Relaxed structures: Yb on ZnS(110)

The contact is strained to fit the semiconductor's face, in one or more orientations, and the learned potential PET-MAD chose the terminations. DFT then relaxed each cell, with the semiconductor's middle held.

A periodic cell with two interfaces (S28Yb14Zn21), relaxed in r2SCAN:
63
Lattice="3.8099 5.388 0 -3.8099 5.388 0 -2.5489 -0.4448 34.7735" pbc="T T T"
Zn -1.905 2.694 0
Zn 1.905 2.694 0
S 0 4.041 0
S 0 9.429 0
Zn -3.81 5.388 1.905
Zn 0 5.388 1.905
S -1.905 6.735 1.905
S 1.905 6.735 1.905
Zn -1.905 2.694 3.81
S 0 4.041 3.81
Zn -1.905 8.082 3.81
S 0 9.429 3.81
Zn -3.805 5.393 5.716
Zn 0.004 5.395 5.714
S -1.901 6.748 5.742
S 1.909 6.748 5.743
S 0.006 4.043 7.639
S 0.008 9.43 7.642
Zn -1.897 2.675 7.678
Zn -1.898 8.067 7.675
Zn -3.8 5.327 9.529
Zn 0.007 5.33 9.523
S -1.898 6.82 9.627
S 1.915 6.816 9.631
Yb 0.014 1.964 11.748
Yb 0.004 7.358 11.731
S -3.792 4.625 11.776
S -0.001 4.62 11.766
S -1.926 1.958 13.714
Yb 1.906 4.651 13.745
S -1.869 7.347 13.743
Yb -1.879 4.662 13.801
Yb -0.034 1.917 15.708
Yb 0.054 7.463 15.898
Yb 1.675 4.533 17.586
Yb -1.945 4.916 17.911
Yb -0.547 1.811 19.3
Yb -0.373 7.99 20.184
Yb 0.587 4.693 21.244
S -1.898 1.697 21.649
Yb -3.125 6.41 22.565
S -1.302 8.668 22.776
S -1.056 4.825 23.493
Yb -2.663 2.707 24.114
Yb 1.362 4.525 24.863
S -4.304 6.493 25.06
Zn -1.642 5.829 25.581
S -2.541 3.659 26.909
Zn -0.64 7.477 27.021
Zn -0.639 2.275 27.137
S -2.517 8.935 27.298
Zn -2.541 4.918 28.986
S -4.447 6.294 29.034
Zn 1.261 4.976 29.096
S -0.636 6.292 29.089
Zn -0.644 2.249 30.964
S -2.549 3.596 30.964
Zn -0.644 7.637 30.964
S -2.549 8.984 30.964
Zn -2.549 4.943 32.869
Zn 1.261 4.943 32.869
S -4.454 6.29 32.869
S -0.644 6.29 32.869
